Relaxed structures from a DFT study of the etch step (*N)2SiF2 + H(g) → (*N)SiHF2 + *N• (H• breaking the Si-N back bond, from the Si side; once the site has reacted with 1 HF; the site also has a dative bond to *NH2) on β-Si3N4(0001) with 6.0 NH2 and 6.0 NH per nm²

They can include metastable forms and reference structures, such as a clean host or a free molecule. Learned potentials proposed many of the starting structures, and made any amorphous part.

A slab (F2H45N68Si45, net moment 1 μB), relaxed in r2SCAN+rVV10 with the first 60 atoms held:
160
Lattice="13.1581 0 0 -6.5791 11.3953 0 0 0 22.5" pbc="T T F"
H 10.907 0.976 6
H 6.859 1.361 6
H 1.971 1.461 6
H 4.328 4.775 6
H 0.28 5.159 6
H 8.55 5.26 6
H -2.251 8.573 6
H 6.859 8.958 6
H 1.971 9.058 6
H 4.546 1.866 6.36
H -0.657 2.727 6.36
H 9.269 3.005 6.359
H -2.033 5.664 6.36
H 5.922 6.525 6.36
H 2.689 6.803 6.359
H 4.546 9.463 6.36
H -0.657 10.323 6.36
H -3.89 10.602 6.359
N 8.772 0 7.197
Si 10.487 0.212 7.197
Si 7.731 1.379 7.197
Si 1.52 2.207 7.197
N -0.203 2.392 7.197
N 4.609 2.426 7.197
N 8.752 2.779 7.197
N 2.193 3.798 7.197
Si 3.908 4.011 7.197
Si 1.152 5.177 7.197
Si 8.099 6.006 7.197
N -1.97 6.225 7.197
N 6.376 6.191 7.197
N 2.173 6.577 7.197
N -4.386 7.597 7.197
Si -2.672 7.809 7.197
Si 7.731 8.975 7.197
Si 1.52 9.804 7.197
N -0.203 9.989 7.197
N 4.609 10.023 7.197
N -4.406 10.375 7.197
N 4.386 0 8.649
N 10.985 1.02 8.649
N 1.97 1.372 8.649
N 6.783 1.406 8.649
Si 5.059 1.591 8.649
Si -1.152 2.42 8.649
Si 9.251 3.586 8.649
N -2.193 3.799 8.649
N 4.406 4.818 8.649
N 0.203 5.205 8.649
N 8.549 5.171 8.649
Si -1.52 5.389 8.649
Si 5.427 6.218 8.649
Si 2.672 7.384 8.649
N 4.386 7.597 8.649
N -2.173 8.617 8.649
N 1.97 8.969 8.649
N 6.782 9.003 8.649
Si 5.059 9.188 8.649
Si -1.152 10.017 8.649
Si -3.908 11.183 8.649
Si 10.493 0.19 10.094
Si 7.745 1.373 10.092
Si 1.515 2.192 10.145
N -0.216 2.399 10.084
N 4.628 2.422 10.093
N 8.765 2.782 10.095
N 2.196 3.787 10.121
Si 3.91 4.002 10.097
Si 1.165 5.173 10.096
Si 8.085 6.015 10.097
N -1.948 6.222 10.094
N 6.361 6.191 10.093
N 2.172 6.588 10.094
N -4.384 7.6 10.118
Si -2.665 7.806 10.105
Si 7.741 8.992 10.101
Si 1.498 9.798 10.102
N -0.225 9.989 10.099
N 4.623 10.008 10.098
N -4.4 10.399 10.111
N 2.201 11.383 10.117
N 6.816 1.374 11.541
Si 5.103 1.603 11.548
Si -1.203 2.424 11.482
Si 9.238 3.611 11.543
N 4.378 4.834 11.536
N 8.535 5.182 11.549
Si -1.489 5.398 11.548
Si 5.411 6.21 11.549
N 6.788 8.976 11.547
N 10.99 1 11.556
N 1.908 1.388 11.629
N -2.2 3.815 11.625
N 0.227 5.163 11.557
Si 2.658 7.391 11.558
N -2.183 8.611 11.559
N 1.943 8.965 11.557
Si 5.079 9.175 11.556
Si -1.183 10.019 11.559
Si -3.928 11.226 11.585
N 4.382 0.027 11.656
N 4.377 7.598 11.656
N -0.208 2.432 12.932
N 4.756 2.56 12.919
N 8.749 2.724 12.919
N 6.414 6.183 12.936
N -1.989 6.268 12.925
N 2.157 6.514 12.942
N -0.172 10.014 12.942
N 4.578 10.044 12.948
N -4.465 10.314 12.934
Si 10.458 0.2 13.01
Si 7.726 1.362 13.012
Si 3.924 4.041 13.006
Si 1.177 5.122 13.016
Si 8.109 6.006 13.012
Si -2.685 7.827 13.036
Si 7.711 8.935 13.015
Si 1.52 9.798 13.014
N 2.184 11.387 13.149
N 2.226 3.759 13.181
N 8.77 7.585 13.153
Si 1.63 2.135 13.273
H -0.395 3.307 13.454
H -0.705 1.768 13.572
H 2.903 6.502 13.637
H 6.061 6.835 13.636
H 4.148 9.402 13.615
H -0.519 10.669 13.639
H 4.481 1.935 13.667
H -2.29 5.639 13.662
H 9.13 3.124 13.766
H -4.096 10.682 13.798
F 2.843 1.203 13.943
N 11.107 0.973 14.42
N 4.313 4.938 14.437
N 0.143 4.988 14.391
N 6.735 8.839 14.435
N 2.088 8.985 14.425
N 6.793 1.311 14.465
N 8.627 5.171 14.452
N -2.183 8.493 14.538
H 5.283 5.125 14.641
H -0.462 5.754 14.642
H 1.773 8.043 14.603
H -1.224 8.812 14.572
H 6.056 9.561 14.613
H 6.203 2.092 14.705
F 1.001 2.041 14.846
H 8.003 4.458 14.805
H 10.596 1.688 14.916
H -2.78 9.179 14.976
H 11.65 0.417 15.063
H 4.35 7.422 15.086
H 0.541 4.523 15.195
H 8.869 5.807 15.201
H 7.278 0.943 15.271
H 3.8 4.659 15.261
H 7.212 8.551 15.277
H 2.111 9.537 15.271

A slab (F2H45N68Si45, net moment 1 μB), relaxed in r2SCAN+rVV10 with the first 60 atoms held:
160
Lattice="13.1581 0 0 -6.5791 11.3953 0 0 0 22.5" pbc="T T F"
H 10.907 0.976 6
H 6.859 1.361 6
H 1.971 1.461 6
H 4.328 4.775 6
H 0.28 5.159 6
H 8.55 5.26 6
H -2.251 8.573 6
H 6.859 8.958 6
H 1.971 9.058 6
H 4.546 1.866 6.36
H -0.657 2.727 6.36
H 9.269 3.005 6.359
H -2.033 5.664 6.36
H 5.922 6.525 6.36
H 2.689 6.803 6.359
H 4.546 9.463 6.36
H -0.657 10.323 6.36
H -3.89 10.602 6.359
N 8.772 0 7.197
Si 10.487 0.212 7.197
Si 7.731 1.379 7.197
Si 1.52 2.207 7.197
N -0.203 2.392 7.197
N 4.609 2.426 7.197
N 8.752 2.779 7.197
N 2.193 3.798 7.197
Si 3.908 4.011 7.197
Si 1.152 5.177 7.197
Si 8.099 6.006 7.197
N -1.97 6.225 7.197
N 6.376 6.191 7.197
N 2.173 6.577 7.197
N -4.386 7.597 7.197
Si -2.672 7.809 7.197
Si 7.731 8.975 7.197
Si 1.52 9.804 7.197
N -0.203 9.989 7.197
N 4.609 10.023 7.197
N -4.406 10.375 7.197
N 4.386 0 8.649
N 10.985 1.02 8.649
N 1.97 1.372 8.649
N 6.783 1.406 8.649
Si 5.059 1.591 8.649
Si -1.152 2.42 8.649
Si 9.251 3.586 8.649
N -2.193 3.799 8.649
N 4.406 4.818 8.649
N 0.203 5.205 8.649
N 8.549 5.171 8.649
Si -1.52 5.389 8.649
Si 5.427 6.218 8.649
Si 2.672 7.384 8.649
N 4.386 7.597 8.649
N -2.173 8.617 8.649
N 1.97 8.969 8.649
N 6.782 9.003 8.649
Si 5.059 9.188 8.649
Si -1.152 10.017 8.649
Si -3.908 11.183 8.649
Si 10.494 0.19 10.094
Si 7.745 1.373 10.092
Si 1.515 2.192 10.145
N -0.216 2.399 10.084
N 4.628 2.422 10.093
N 8.765 2.782 10.095
N 2.195 3.787 10.121
Si 3.909 4.002 10.097
Si 1.165 5.173 10.096
Si 8.085 6.015 10.097
N -1.949 6.222 10.094
N 6.361 6.191 10.093
N 2.172 6.588 10.094
N -4.384 7.6 10.118
Si -2.665 7.806 10.105
Si 7.741 8.992 10.101
Si 1.498 9.797 10.102
N -0.225 9.989 10.099
N 4.623 10.008 10.098
N -4.4 10.399 10.111
N 2.201 11.383 10.118
N 6.816 1.375 11.541
Si 5.103 1.603 11.548
Si -1.203 2.424 11.482
Si 9.238 3.612 11.543
N 4.378 4.834 11.535
N 8.534 5.182 11.549
Si -1.488 5.398 11.548
Si 5.411 6.209 11.549
N 6.789 8.977 11.547
N 10.99 1 11.557
N 1.907 1.388 11.628
N -2.201 3.815 11.624
N 0.228 5.163 11.557
Si 2.659 7.391 11.559
N -2.183 8.611 11.559
N 1.944 8.966 11.557
Si 5.079 9.174 11.557
Si -1.183 10.019 11.559
Si -3.928 11.226 11.585
N 4.382 0.027 11.655
N 4.377 7.598 11.657
N -0.208 2.432 12.932
N 4.756 2.559 12.919
N 8.748 2.725 12.919
N 6.413 6.182 12.936
N -1.989 6.268 12.925
N 2.158 6.515 12.943
N -0.171 10.015 12.942
N 4.578 10.043 12.948
N -4.464 10.314 12.933
Si 10.459 0.2 13.011
Si 7.726 1.362 13.012
Si 3.924 4.04 13.006
Si 1.178 5.122 13.016
Si 8.109 6.006 13.013
Si -2.685 7.827 13.036
Si 7.711 8.936 13.016
Si 1.52 9.799 13.014
N 2.184 11.388 13.148
N 2.225 3.758 13.18
N 8.77 7.585 13.152
Si 1.629 2.134 13.272
H -0.395 3.307 13.453
H -0.706 1.77 13.572
H 2.904 6.502 13.639
H 6.057 6.829 13.639
H 4.147 9.402 13.616
H -0.517 10.671 13.638
H 4.48 1.935 13.666
H -2.29 5.639 13.662
H 9.134 3.12 13.766
H -4.095 10.682 13.797
F 2.843 1.203 13.943
N 11.106 0.972 14.422
N 4.31 4.938 14.437
N 0.143 4.987 14.391
N 6.738 8.842 14.436
N 2.09 8.985 14.425
N 6.793 1.31 14.465
N 8.628 5.172 14.452
N -2.184 8.494 14.538
H 5.278 5.125 14.646
H -0.462 5.753 14.643
H 1.774 8.044 14.603
H -1.226 8.817 14.571
H 6.053 9.558 14.615
H 6.203 2.09 14.706
F 0.999 2.038 14.845
H 8.007 4.456 14.804
H 10.597 1.685 14.921
H -2.784 9.176 14.977
H 11.663 0.422 15.058
H 4.408 7.465 15.07
H 0.541 4.521 15.195
H 8.868 5.808 15.202
H 7.278 0.942 15.27
H 3.793 4.659 15.259
H 7.209 8.546 15.278
H 2.109 9.538 15.27

A slab (F2H45N68Si45, net moment 1 μB), relaxed in r2SCAN+rVV10 with the first 60 atoms held:
160
Lattice="13.1581 0 0 -6.5791 11.3953 0 0 0 22.5" pbc="T T F"
H 10.907 0.976 6
H 6.859 1.361 6
H 1.971 1.461 6
H 4.328 4.775 6
H 0.28 5.159 6
H 8.55 5.26 6
H -2.251 8.573 6
H 6.859 8.958 6
H 1.971 9.058 6
H 4.546 1.866 6.36
H -0.657 2.727 6.36
H 9.269 3.005 6.359
H -2.033 5.664 6.36
H 5.922 6.525 6.36
H 2.689 6.803 6.359
H 4.546 9.463 6.36
H -0.657 10.323 6.36
H -3.89 10.602 6.359
N 8.772 0 7.197
Si 10.487 0.212 7.197
Si 7.731 1.379 7.197
Si 1.52 2.207 7.197
N -0.203 2.392 7.197
N 4.609 2.426 7.197
N 8.752 2.779 7.197
N 2.193 3.798 7.197
Si 3.908 4.011 7.197
Si 1.152 5.177 7.197
Si 8.099 6.006 7.197
N -1.97 6.225 7.197
N 6.376 6.191 7.197
N 2.173 6.577 7.197
N -4.386 7.597 7.197
Si -2.672 7.809 7.197
Si 7.731 8.975 7.197
Si 1.52 9.804 7.197
N -0.203 9.989 7.197
N 4.609 10.023 7.197
N -4.406 10.375 7.197
N 4.386 0 8.649
N 10.985 1.02 8.649
N 1.97 1.372 8.649
N 6.783 1.406 8.649
Si 5.059 1.591 8.649
Si -1.152 2.42 8.649
Si 9.251 3.586 8.649
N -2.193 3.799 8.649
N 4.406 4.818 8.649
N 0.203 5.205 8.649
N 8.549 5.171 8.649
Si -1.52 5.389 8.649
Si 5.427 6.218 8.649
Si 2.672 7.384 8.649
N 4.386 7.597 8.649
N -2.173 8.617 8.649
N 1.97 8.969 8.649
N 6.782 9.003 8.649
Si 5.059 9.188 8.649
Si -1.152 10.017 8.649
Si -3.908 11.183 8.649
Si 10.493 0.19 10.094
Si 7.745 1.373 10.092
Si 1.515 2.192 10.145
N -0.216 2.399 10.084
N 4.628 2.422 10.093
N 8.765 2.782 10.095
N 2.196 3.787 10.121
Si 3.91 4.002 10.098
Si 1.165 5.173 10.096
Si 8.085 6.015 10.097
N -1.948 6.222 10.094
N 6.361 6.192 10.093
N 2.172 6.588 10.094
N -4.384 7.6 10.119
Si -2.665 7.806 10.105
Si 7.741 8.991 10.101
Si 1.498 9.797 10.102
N -0.225 9.989 10.099
N 4.623 10.008 10.098
N -4.4 10.399 10.11
N 2.201 11.383 10.118
N 6.816 1.374 11.54
Si 5.103 1.603 11.548
Si -1.203 2.424 11.482
Si 9.238 3.612 11.543
N 4.379 4.834 11.536
Si -1.488 5.398 11.548
Si 5.41 6.21 11.55
N 6.788 8.977 11.547
N 10.99 1 11.556
N 1.908 1.388 11.628
N -2.2 3.815 11.624
N 0.228 5.163 11.556
N 8.534 5.182 11.55
Si 2.658 7.391 11.559
N -2.183 8.61 11.559
N 1.943 8.965 11.557
Si 5.078 9.175 11.556
Si -1.183 10.019 11.559
Si -3.928 11.226 11.585
N 4.382 0.027 11.655
N 4.377 7.598 11.656
N -0.208 2.431 12.932
N 4.755 2.558 12.918
N 8.75 2.724 12.919
N 6.412 6.186 12.937
N -1.989 6.267 12.925
N 2.157 6.515 12.943
N -0.172 10.015 12.942
N 4.579 10.045 12.948
N -4.464 10.314 12.933
Si 10.458 0.201 13.01
Si 7.726 1.362 13.012
Si 3.925 4.041 13.008
Si 1.178 5.122 13.016
Si 8.107 6.006 13.013
Si -2.685 7.827 13.036
Si 7.712 8.936 13.015
Si 1.519 9.799 13.013
N 2.183 11.388 13.147
N 2.225 3.758 13.178
N 8.77 7.585 13.152
Si 1.63 2.135 13.272
H -0.395 3.305 13.454
H -0.705 1.766 13.572
H 2.904 6.5 13.638
H 6.06 6.839 13.637
H 4.155 9.402 13.619
H -0.518 10.673 13.638
H 4.48 1.934 13.666
H -2.286 5.639 13.664
H 9.113 3.137 13.768
H -4.095 10.682 13.797
F 2.842 1.202 13.943
N 11.106 0.976 14.419
N 4.305 4.939 14.436
N 0.144 4.986 14.391
N 6.737 8.843 14.436
N 2.085 8.986 14.427
N 6.793 1.312 14.464
N 8.623 5.17 14.453
N -2.184 8.494 14.538
H 5.268 5.15 14.645
H -0.459 5.754 14.645
H 1.772 8.043 14.601
H -1.226 8.817 14.569
H 6.064 9.57 14.615
H 6.202 2.092 14.703
F 1.001 2.042 14.846
H 7.988 4.469 14.812
H 10.6 1.699 14.906
H -2.783 9.177 14.976
H 11.64 0.419 15.07
H 4.337 7.598 15.062
H 0.542 4.519 15.194
H 8.875 5.806 15.199
H 7.28 0.949 15.271
H 3.788 4.666 15.26
H 7.216 8.556 15.276
H 2.101 9.537 15.273

A slab (F2H45N68Si45, net moment 1 μB), relaxed in r2SCAN+rVV10 with the first 60 atoms held:
160
Lattice="13.1581 0 0 -6.5791 11.3953 0 0 0 22.5" pbc="T T F"
H 10.907 0.976 6
H 6.859 1.361 6
H 1.971 1.461 6
H 4.328 4.775 6
H 0.28 5.159 6
H 8.55 5.26 6
H -2.251 8.573 6
H 6.859 8.958 6
H 1.971 9.058 6
H 4.546 1.866 6.36
H -0.657 2.727 6.36
H 9.269 3.005 6.359
H -2.033 5.664 6.36
H 5.922 6.525 6.36
H 2.689 6.803 6.359
H 4.546 9.463 6.36
H -0.657 10.323 6.36
H -3.89 10.602 6.359
N 8.772 0 7.197
Si 10.487 0.212 7.197
Si 7.731 1.379 7.197
Si 1.52 2.207 7.197
N -0.203 2.392 7.197
N 4.609 2.426 7.197
N 8.752 2.779 7.197
N 2.193 3.798 7.197
Si 3.908 4.011 7.197
Si 1.152 5.177 7.197
Si 8.099 6.006 7.197
N -1.97 6.225 7.197
N 6.376 6.191 7.197
N 2.173 6.577 7.197
N -4.386 7.597 7.197
Si -2.672 7.809 7.197
Si 7.731 8.975 7.197
Si 1.52 9.804 7.197
N -0.203 9.989 7.197
N 4.609 10.023 7.197
N -4.406 10.375 7.197
N 4.386 0 8.649
N 10.985 1.02 8.649
N 1.97 1.372 8.649
N 6.783 1.406 8.649
Si 5.059 1.591 8.649
Si -1.152 2.42 8.649
Si 9.251 3.586 8.649
N -2.193 3.799 8.649
N 4.406 4.818 8.649
N 0.203 5.205 8.649
N 8.549 5.171 8.649
Si -1.52 5.389 8.649
Si 5.427 6.218 8.649
Si 2.672 7.384 8.649
N 4.386 7.597 8.649
N -2.173 8.617 8.649
N 1.97 8.969 8.649
N 6.782 9.003 8.649
Si 5.059 9.188 8.649
Si -1.152 10.017 8.649
Si -3.908 11.183 8.649
N 8.765 0.016 10.12
Si 10.485 0.215 10.103
Si 7.735 1.406 10.104
Si 1.492 2.201 10.128
N -0.227 2.393 10.106
N 4.596 2.407 10.09
N 8.763 2.803 10.102
Si 3.912 4.005 10.113
Si 1.157 5.187 10.121
Si 8.088 5.996 10.099
N -1.954 6.216 10.098
N 6.368 6.205 10.084
N 2.185 6.589 10.098
N 8.774 7.58 10.128
Si -2.666 7.796 10.097
Si 7.734 8.952 10.089
Si 1.514 9.819 10.094
N -0.211 9.989 10.087
N 4.616 10.025 10.09
N -4.352 10.31 10.061
N 2.193 3.785 10.168
N 1.896 1.228 11.526
N 4.438 4.819 11.55
Si 5.424 6.232 11.543
N -2.189 8.632 11.545
N 1.962 8.999 11.544
N 6.792 9.034 11.546
Si -1.134 9.999 11.55
Si -3.836 11.118 11.478
N 10.96 1.029 11.555
N 6.779 1.45 11.551
Si 5.063 1.608 11.558
Si -1.154 2.42 11.587
Si 9.257 3.61 11.569
N 0.223 5.24 11.578
N 8.55 5.186 11.554
Si -1.493 5.4 11.57
Si 2.667 7.425 11.553
N 4.388 7.617 11.639
Si 5.061 9.208 11.558
N -2.164 11.391 11.643
N -2.179 3.812 11.681
H 0.133 0.12 11.979
N -0.093 2.317 12.921
N 4.488 2.462 12.912
N 8.735 2.748 12.949
N -2.018 6.288 12.934
N 6.454 6.267 12.897
N -0.156 9.995 12.94
N 4.549 10.083 12.932
Si 10.442 0.253 13.026
Si 7.7 1.385 13.017
Si 3.951 4.087 13.048
Si 8.138 6.049 13
N 2.146 6.621 12.956
Si -2.67 7.86 13.019
Si 7.689 8.969 13.026
Si 1.542 9.814 13.017
N -4.506 10.453 12.957
N 8.738 0.02 13.15
Si 0.96 0.925 13.099
Si 1.131 5.244 13.069
N -4.373 7.653 13.151
N 2.278 4.031 13.337
H 3.987 1.846 13.545
H 1.929 3.104 13.488
H 9.497 2.682 13.626
H -2.418 5.659 13.63
H 2.903 6.579 13.636
H 6.074 6.874 13.619
H -0.498 10.677 13.617
H -0.392 2.851 13.731
H 4.199 9.452 13.65
H -3.792 10.442 13.689
F 2.155 1.412 14.134
F 0.174 0.213 14.378
N 6.677 1.301 14.404
N 4.541 4.942 14.427
N 0.098 5.144 14.444
N 8.688 5.236 14.419
N -2.271 8.786 14.418
N 6.709 8.839 14.431
N 2.108 9.03 14.446
N 10.769 1.173 14.454
H 5.975 2.019 14.518
H 8.402 4.276 14.548
H 5.531 5.058 14.576
H -0.601 5.851 14.602
H 1.784 8.093 14.636
H -1.298 8.984 14.601
H 6.17 9.66 14.668
H 11.72 1.185 14.792
H 10.141 0.929 15.207
H 7.23 8.527 15.239
H 7.14 1.088 15.276
H 4.054 4.699 15.278
H 0.575 4.882 15.294
H 8.634 5.764 15.277
H -2.759 8.513 15.259
H 2.087 9.607 15.275

A slab (F2H45N68Si45, net moment 1 μB), relaxed in r2SCAN+rVV10 with the first 60 atoms held:
160
Lattice="13.1581 0 0 -6.5791 11.3953 0 0 0 22.5" pbc="T T F"
H 10.907 0.976 6
H 6.859 1.361 6
H 1.971 1.461 6
H 4.328 4.775 6
H 0.28 5.159 6
H 8.55 5.26 6
H -2.251 8.573 6
H 6.859 8.958 6
H 1.971 9.058 6
H 4.546 1.866 6.36
H -0.657 2.727 6.36
H 9.268 3.005 6.359
H -2.033 5.664 6.36
H 5.922 6.525 6.36
H 2.69 6.803 6.359
H 4.546 9.463 6.36
H -0.657 10.323 6.36
H -3.89 10.602 6.359
N 8.772 0 7.197
Si 10.487 0.212 7.197
Si 7.731 1.378 7.197
Si 1.52 2.207 7.197
N -0.203 2.392 7.197
N 4.609 2.426 7.197
N 8.752 2.779 7.197
N 2.193 3.798 7.197
Si 3.908 4.011 7.197
Si 1.152 5.177 7.197
Si 8.099 6.006 7.197
N -1.97 6.225 7.197
N 6.376 6.19 7.197
N 2.173 6.577 7.197
N -4.386 7.597 7.197
Si -2.672 7.809 7.197
Si 7.731 8.975 7.197
Si 1.52 9.804 7.197
N -0.203 9.989 7.197
N 4.609 10.023 7.197
N -4.406 10.375 7.197
N 4.386 0 8.649
N 10.985 1.02 8.649
N 1.97 1.372 8.649
N 6.782 1.406 8.649
Si 5.059 1.591 8.649
Si -1.152 2.42 8.649
Si 9.251 3.586 8.649
N -2.193 3.798 8.649
N 4.406 4.818 8.649
N 0.203 5.205 8.649
N 8.549 5.171 8.649
Si -1.52 5.39 8.649
Si 5.427 6.218 8.649
Si 2.672 7.384 8.649
N 4.386 7.597 8.649
N -2.173 8.617 8.649
N 1.97 8.969 8.649
N 6.782 9.003 8.649
Si 5.059 9.188 8.649
Si -1.152 10.017 8.649
Si -3.908 11.183 8.649
N 8.765 0.016 10.12
Si 10.485 0.215 10.103
Si 7.734 1.406 10.104
Si 1.492 2.2 10.129
N -0.227 2.394 10.106
N 4.596 2.407 10.09
N 8.763 2.804 10.102
Si 3.912 4.005 10.114
Si 1.157 5.187 10.122
Si 8.088 5.996 10.099
N -1.955 6.216 10.099
N 6.368 6.205 10.084
N 2.185 6.589 10.098
N 8.773 7.58 10.129
Si -2.667 7.796 10.098
Si 7.734 8.952 10.089
Si 1.514 9.819 10.094
N -0.211 9.989 10.088
N 4.616 10.025 10.09
N -4.352 10.31 10.061
N 2.192 3.784 10.169
N 1.895 1.227 11.527
N 4.438 4.819 11.55
Si 5.424 6.232 11.543
N -2.19 8.632 11.545
N 1.962 8.999 11.544
N 6.792 9.037 11.547
Si -3.837 11.119 11.478
N 10.961 1.028 11.556
N 6.779 1.45 11.551
Si 5.062 1.608 11.558
Si -1.154 2.421 11.587
Si 9.256 3.61 11.569
N 0.223 5.24 11.578
N 8.549 5.187 11.555
Si -1.493 5.4 11.57
Si 2.666 7.425 11.553
N 4.388 7.617 11.639
Si 5.06 9.208 11.558
Si -1.135 9.999 11.55
N -2.165 11.391 11.643
N -2.179 3.812 11.682
H 0.129 0.115 11.978
N -0.093 2.317 12.921
N 4.487 2.462 12.912
N 8.735 2.748 12.949
N -2.019 6.288 12.935
N 6.454 6.268 12.897
N -0.157 9.995 12.94
N 4.549 10.083 12.932
Si 10.442 0.253 13.027
Si 7.7 1.386 13.017
Si 3.95 4.087 13.048
Si 8.138 6.049 13
N 2.146 6.622 12.957
Si -2.67 7.86 13.019
Si 7.69 8.969 13.027
Si 1.542 9.814 13.017
N -4.506 10.454 12.957
N 8.738 0.02 13.15
Si 0.961 0.925 13.099
Si 1.131 5.245 13.07
N -4.374 7.653 13.151
N 2.277 4.031 13.335
H 3.986 1.846 13.545
H 1.926 3.103 13.477
H 9.496 2.682 13.627
H -2.418 5.659 13.631
H 2.903 6.58 13.638
H 6.073 6.874 13.62
H -0.498 10.677 13.618
H -0.393 2.849 13.731
H 4.201 9.452 13.652
H -3.791 10.443 13.689
F 2.155 1.411 14.135
F 0.173 0.212 14.377
N 6.676 1.301 14.404
N 4.539 4.942 14.427
N 0.098 5.145 14.445
N 8.687 5.236 14.419
N -2.271 8.786 14.418
N 6.71 8.841 14.432
N 2.107 9.031 14.447
N 10.769 1.173 14.455
H 5.974 2.019 14.518
H 8.401 4.276 14.548
H 5.529 5.058 14.575
H -0.601 5.853 14.604
H 1.783 8.095 14.638
H -1.299 8.983 14.602
H 6.174 9.662 14.671
H 11.719 1.185 14.794
H 10.139 0.931 15.208
H 7.23 8.524 15.239
H 7.139 1.088 15.276
H 4.053 4.698 15.278
H 0.575 4.882 15.295
H 8.633 5.764 15.278
H -2.761 8.514 15.259
H 2.087 9.609 15.275

A slab (F2H45N68Si45, net moment 1 μB), relaxed in r2SCAN+rVV10 with the first 60 atoms held:
160
Lattice="13.1581 0 0 -6.5791 11.3953 0 0 0 22.5" pbc="T T F"
H 10.907 0.976 6
H 6.859 1.361 6
H 1.971 1.461 6
H 4.328 4.775 6
H 0.28 5.159 6
H 8.55 5.26 6
H -2.251 8.573 6
H 6.859 8.958 6
H 1.971 9.058 6
H 4.546 1.866 6.36
H -0.657 2.727 6.36
H 9.269 3.005 6.359
H -2.033 5.664 6.36
H 5.922 6.525 6.36
H 2.689 6.803 6.359
H 4.546 9.463 6.36
H -0.657 10.323 6.36
H -3.89 10.602 6.359
N 8.772 0 7.197
Si 10.487 0.212 7.197
Si 7.731 1.379 7.197
Si 1.52 2.207 7.197
N -0.203 2.392 7.197
N 4.609 2.426 7.197
N 8.752 2.779 7.197
N 2.193 3.798 7.197
Si 3.908 4.011 7.197
Si 1.152 5.177 7.197
Si 8.099 6.006 7.197
N -1.97 6.225 7.197
N 6.376 6.191 7.197
N 2.173 6.577 7.197
N -4.386 7.597 7.197
Si -2.672 7.809 7.197
Si 7.731 8.975 7.197
Si 1.52 9.804 7.197
N -0.203 9.989 7.197
N 4.609 10.023 7.197
N -4.406 10.375 7.197
N 4.386 0 8.649
N 10.985 1.02 8.649
N 1.97 1.372 8.649
N 6.783 1.406 8.649
Si 5.059 1.591 8.649
Si -1.152 2.42 8.649
Si 9.251 3.586 8.649
N -2.193 3.799 8.649
N 4.406 4.818 8.649
N 0.203 5.205 8.649
N 8.549 5.171 8.649
Si -1.52 5.389 8.649
Si 5.427 6.218 8.649
Si 2.672 7.384 8.649
N 4.386 7.597 8.649
N -2.173 8.617 8.649
N 1.97 8.969 8.649
N 6.782 9.003 8.649
Si 5.059 9.188 8.649
Si -1.152 10.017 8.649
Si -3.908 11.183 8.649
N 8.766 0.002 10.125
Si 10.486 0.202 10.1
Si 7.739 1.394 10.103
Si 1.512 2.22 10.09
N -0.217 2.384 10.103
N 4.615 2.416 10.097
N 8.758 2.798 10.096
Si 3.918 4.005 10.113
Si 1.155 5.193 10.124
Si 8.083 6.002 10.102
N -1.935 6.215 10.101
N 6.357 6.181 10.091
N 2.178 6.592 10.095
N 8.775 7.588 10.13
Si -2.661 7.794 10.104
Si 7.738 8.976 10.103
Si 1.507 9.806 10.1
N -0.217 9.987 10.093
N 4.616 10.015 10.09
N -4.387 10.369 10.096
N 2.2 3.803 10.164
N 10.965 1.008 11.549
N 1.994 1.348 11.471
Si 2.675 7.409 11.549
N 6.795 1.43 11.558
Si 5.077 1.589 11.553
Si -1.183 2.407 11.564
Si 9.245 3.609 11.56
N -2.194 3.807 11.649
N 4.396 4.809 11.576
N 0.244 5.199 11.607
N 8.531 5.18 11.556
Si -1.489 5.385 11.571
Si 5.415 6.223 11.552
N 4.39 7.61 11.633
N -2.175 8.612 11.551
N 1.951 8.975 11.554
N 6.798 9.026 11.553
Si 5.08 9.198 11.554
Si -1.151 10 11.557
Si -3.876 11.185 11.553
N 4.411 0 11.658
H 0.738 2.061 12.739
N 4.516 2.46 12.913
N 8.748 2.734 12.942
N -2.053 6.266 12.918
N 6.443 6.271 12.905
N 2.22 6.513 12.926
N -0.152 10 12.939
N 4.561 10.063 12.931
N -4.428 10.364 12.94
Si 10.471 0.239 13.028
Si 7.723 1.369 13.022
N -0.219 2.337 12.96
Si 8.128 6.037 13.01
Si -2.689 7.85 13.022
Si 7.717 8.992 13.027
Si 1.543 9.803 13.023
Si 3.953 4.071 13.082
Si 1.156 5.194 13.109
N 8.762 0 13.181
N -4.389 7.629 13.183
H 9.51 2.671 13.62
H -0.304 3.149 13.561
N 2.256 3.901 13.557
H -2.472 5.636 13.601
H 2.964 6.522 13.621
H 6.093 6.936 13.594
H 4.185 9.427 13.633
H -0.521 10.64 13.639
H 4.424 1.84 13.708
H -3.769 10.434 13.711
H 1.979 1.265 14.245
N 10.871 1.143 14.436
N 6.716 1.325 14.433
N 4.569 4.952 14.423
H 5.554 5.162 14.448
N 8.669 5.201 14.418
N 0.077 5.258 14.427
H -0.66 5.944 14.422
N -2.227 8.723 14.437
N 6.718 8.915 14.433
N 2.1 8.969 14.427
H 8.392 4.238 14.541
H 11.831 1.435 14.559
H 1.769 8.029 14.589
H -1.243 8.874 14.602
H 6.098 9.697 14.592
H 6.197 2.158 14.672
Si 2.062 2.65 14.698
H 10.438 0.839 15.295
H 7.19 0.972 15.253
H 4.22 4.658 15.323
H 0.364 4.969 15.345
H 8.62 5.722 15.281
H -2.7 8.429 15.28
H 7.221 8.681 15.278
H 2.094 9.513 15.278
F 3.335 2.657 15.685
F 0.855 2.905 15.709
